Relaxed surfaces of Mg2Zr3O8 (P63mc)

Miller indices refer to the conventional cell with roughly a = 6.3 Å, c = 9.3 Å. A slab's termination, or an adsorbate's site, needn't be the most stable one. Unless it was free, the lattice is the bulk crystal's, which may come from another functional.

A (0001) slab (8 Mg, 32 O and 12 Zr atoms), relaxed in r2SCAN with the first 26 atoms held:
52
Lattice="6.3731 0 0 -3.1866 5.5193 0 0 0 32.388" pbc="T T F"
Mg 0 3.68 12.143
O 3.187 0.208 12.413
O 1.774 2.656 12.413
O 4.6 2.656 12.413
O 0 0 12.614
Zr 1.57 0.907 13.624
Zr 4.803 0.907 13.624
Zr 3.187 3.706 13.624
O 0 1.887 14.528
O -1.552 4.576 14.528
O 1.552 4.576 14.528
O 3.187 1.84 14.739
Mg 0 3.68 15.601
Mg 3.187 1.84 16.787
O -1.413 2.864 17.056
O 1.413 2.864 17.056
O 0 5.311 17.056
O 0 0 17.257
Zr 0 1.813 18.267
Zr -1.616 4.613 18.267
Zr 1.616 4.613 18.267
O 1.634 0.944 19.172
O 4.739 0.944 19.172
O 3.187 3.632 19.172
O 0 3.68 19.383
Mg 3.187 1.84 20.245
O 0 0 7.945
O -1.484 2.822 7.856
O 1.484 2.822 7.856
O 0 5.394 7.856
Mg 3.187 1.84 8.186
Zr 0 1.841 8.882
Zr -1.593 4.599 8.882
Zr 1.593 4.599 8.882
O 1.674 0.966 9.866
O 4.7 0.966 9.866
O 3.187 3.587 9.866
O 0 3.68 10.099
Mg 3.187 1.84 10.956
Mg 0 3.68 21.317
O 3.187 0.149 21.834
O 1.722 2.685 21.834
O 4.651 2.685 21.834
O 0 0 22.048
Zr 1.588 0.917 23.031
Zr 4.785 0.917 23.031
Zr 3.187 3.685 23.031
O 3.187 1.84 24.047
O 0 1.824 24.076
O -1.607 4.608 24.076
O 1.607 4.608 24.076
Mg 0 3.68 24.512

A (10-10) slab (8 Mg, 32 O and 12 Zr atoms), relaxed in r2SCAN:
52
Lattice="6.3731 0 0 0 9.2868 0 0 0 25.8304" pbc="T T F"
O 1.711 9.153 8.109
O 4.662 9.153 8.109
O 3.187 2.55 8.44
O 0 2.879 8.469
Mg 0 4.996 8.582
Mg 0 8.165 8.682
O 1.422 6.6 8.983
O 4.952 6.6 8.983
Zr 3.187 8.12 9.001
Zr 1.566 1.689 9.186
Zr 4.807 1.689 9.186
O 0 0.37 10.043
O 3.187 0.519 10.2
O 0 4.769 10.472
O 3.187 4.741 10.601
Zr 1.659 5.894 10.974
Zr 4.714 5.894 10.974
O 3.187 7.328 11.12
O 1.526 2.409 11.167
O 4.847 2.409 11.167
O 0 7.169 11.91
Zr 3.187 1.604 12.016
Mg 0 3.475 12.005
Mg 0 9.196 11.957
O 1.429 4.928 12.848
O 4.944 4.928 12.848
O 1.758 0.285 12.983
O 4.616 0.285 12.983
Zr 0 6.247 13.815
Mg 3.187 8.119 13.825
O 3.187 2.526 13.92
Mg 3.187 4.553 13.873
O 0 2.684 14.71
O 1.661 7.052 14.664
O 4.712 7.052 14.664
Zr 1.527 1.25 14.857
Zr 4.846 1.25 14.857
O 0 0.098 15.229
O 3.187 0.126 15.358
O 0 5.162 15.63
O 3.187 5.013 15.787
Zr 1.62 6.332 16.644
Zr 4.753 6.332 16.644
O 1.765 1.956 16.848
O 4.608 1.956 16.848
Zr 0 3.477 16.829
Mg 3.187 3.521 17.148
Mg 3.187 0.353 17.248
O 0 7.194 17.39
O 3.187 7.522 17.361
O 1.475 4.51 17.721
O 4.898 4.51 17.721

A (10-12) slab (12 Mg, 48 O and 18 Zr atoms), relaxed in r2SCAN with the first 28 atoms held:
78
Lattice="6.3731 0 0 0 14.4255 0 0 0 25.5284" pbc="T T F"
O 3.187 13.311 10.922
O 0 13.483 11.053
Zr 0 11.337 11.401
O 0 2.116 11.508
Mg 3.187 6.825 11.713
O 3.187 2.086 11.795
O 3.187 9.01 11.776
O 0 9.299 11.795
Zr 1.616 3.43 11.985
Zr 4.757 3.43 11.985
O 3.187 4.763 12.045
O 0 4.863 12.238
Mg 0 0.376 12.62
O 1.634 11.254 12.653
O 4.739 11.254 12.653
Mg 3.187 12.63 12.897
Zr 1.57 9.256 13.152
Zr 4.803 9.256 13.152
O 1.774 7.138 13.351
O 4.6 7.138 13.351
O 1.774 14.191 13.485
O 4.6 14.191 13.485
Zr 3.187 1.349 13.736
Mg 0 6.181 13.804
O 1.552 2.597 13.868
O 4.821 2.597 13.868
O 0 9.087 14.475
O 3.187 9.26 14.606
O 3.187 3.14 7.486
O 3.187 6.471 7.902
O 0 9.011 8.114
Zr 3.187 1.406 8.183
O 0 6.357 8.238
O 3.187 13.652 8.201
O 0 12.966 8.319
Zr 1.63 7.69 8.522
Zr 4.743 7.69 8.522
Mg 0 10.954 8.455
Mg 3.187 4.567 8.805
O 3.187 9.009 8.753
O 1.498 1.092 9.157
O 4.875 1.092 9.157
Mg 0 2.367 9.544
Zr 1.611 13.439 9.571
Zr 4.762 13.439 9.571
O 1.396 4.013 9.834
O 4.977 4.013 9.834
O 1.458 11.29 9.775
O 4.916 11.29 9.775
Zr 0 5.533 10.16
O 1.613 6.896 10.292
O 4.76 6.896 10.292
Mg 3.187 10.361 10.313
Zr 3.187 7.241 15.094
O 3.187 12.297 15.058
O 0 4.84 15.335
O 3.187 5.076 15.261
O 0 12.216 15.3
Mg 0 2.506 15.48
O 0 0.508 15.617
Zr 1.563 13.564 15.628
Zr 4.81 13.564 15.628
O 3.187 0.647 15.764
O 1.536 7.038 16.237
O 4.837 7.038 16.237
Mg 0 8.551 16.406
Mg 3.187 10.621 16.365
Zr 1.692 4.944 16.613
Zr 4.681 4.944 16.613
O 1.509 2.987 16.804
O 4.864 2.987 16.804
O 1.397 9.969 16.937
O 4.976 9.969 16.937
Mg 3.187 2.106 17.031
Zr 0 11.397 17.214
O 1.518 12.819 17.412
O 4.855 12.819 17.412
O 3.187 5.07 17.917

A (10-13) slab (16 Mg, 64 O and 24 Zr atoms), relaxed in r2SCAN with the first 40 atoms held:
104
Lattice="6.3731 0 0 3.1866 18.9844 0 0 0 25.7997" pbc="T T F"
Mg 3.187 5.589 11.124
Zr 4.757 10.893 11.206
Zr 7.99 10.893 11.206
Mg 6.373 7.774 11.258
O 3.187 12.191 11.515
Mg 3.187 14.279 11.574
O 6.373 12.253 11.723
O 6.373 1.814 12.011
O 1.774 7.012 11.994
O 4.6 7.012 11.994
O 3.187 16.414 12.045
O 6.373 16.694 12.118
Zr 6.373 18.769 12.113
O 3.187 1.958 12.173
Zr 3.187 8.521 12.537
O 4.821 9.722 12.9
O 7.925 9.722 12.9
O 3.187 4.878 13.191
O 4.6 14.279 13.242
O 8.147 14.279 13.242
O 4.739 18.453 13.327
O 8.008 18.453 13.327
Zr 4.803 16.397 13.443
Zr 7.943 16.397 13.443
O 6.373 4.794 13.468
Mg 6.373 13.254 13.508
Mg 6.373 0.775 13.824
Zr 1.57 6.079 13.906
Zr 4.803 6.079 13.906
Mg 3.187 2.96 13.958
O 6.373 7.377 14.215
Mg 6.373 9.465 14.274
O 3.187 7.439 14.422
O 1.413 2.199 14.694
O 4.96 2.199 14.694
O 6.373 11.6 14.745
O 6.373 15.984 14.711
O 3.187 11.88 14.818
Zr 3.187 13.955 14.813
O 3.187 16.129 14.872
O 3.182 7.77 7.028
O 5.207 17.731 7.43
O 6.375 8.461 7.734
O 3.29 14.685 7.739
O 1.509 5.199 7.814
O 4.854 5.211 7.808
O 6.445 14.509 8.016
Zr 1.654 7.154 8.12
Zr 4.712 7.163 8.122
Zr 4.891 16.073 8.286
Mg 6.397 10.306 8.587
Mg 3.172 4.177 8.705
Zr 8.138 15.66 8.696
Mg 6.14 18.723 8.931
Mg 3.251 13.007 9.036
Zr 6.36 4.622 9.205
O 4.975 11.675 9.154
O 7.781 11.67 9.184
O 3.156 2.151 9.279
O 6.608 16.815 9.324
O 3.247 16.891 9.265
O 6.372 2.523 9.381
O 3.181 6.827 9.436
O 6.368 6.644 9.588
Zr 6.296 13.314 9.638
O 4.63 14.239 10.11
O 8.144 14.239 10.11
O 1.75 4.279 10.349
O 4.592 4.267 10.325
O 1.735 0.121 10.531
O 4.586 0.128 10.509
O 6.367 9.626 10.461
Zr 1.562 2.21 10.728
Zr 4.794 2.171 10.679
O 3.191 9.608 10.719
Mg 3.164 18.039 10.809
Zr 6.472 3.764 15.387
O 4.772 4.996 15.643
O 1.67 5.02 15.669
O 4.964 9.444 15.655
O 7.777 9.463 15.661
O 0.034 0.018 16.04
O 4.778 13.565 16.076
O 7.902 13.664 16.086
Zr 4.778 11.421 16.185
Zr 7.941 11.454 16.186
O 6.406 18.888 16.221
Mg 6.24 14.812 16.34
Zr 4.759 1.297 16.427
Mg 3.18 8.768 16.461
Mg 3.268 17.073 16.705
Mg 3.225 6.087 16.8
Zr 1.633 1.269 16.86
Zr 6.38 8.542 17.025
O 3.259 2.409 17.095
O 6.337 2.551 17.066
O 5.054 16.236 17.221
O 1.706 7.469 17.251
O 4.679 7.471 17.259
O 3.171 10.776 17.252
O 6.368 10.771 17.453
O 8.066 17.033 17.81
Zr 6.238 17.627 17.811
O 1.828 0.117 18.46
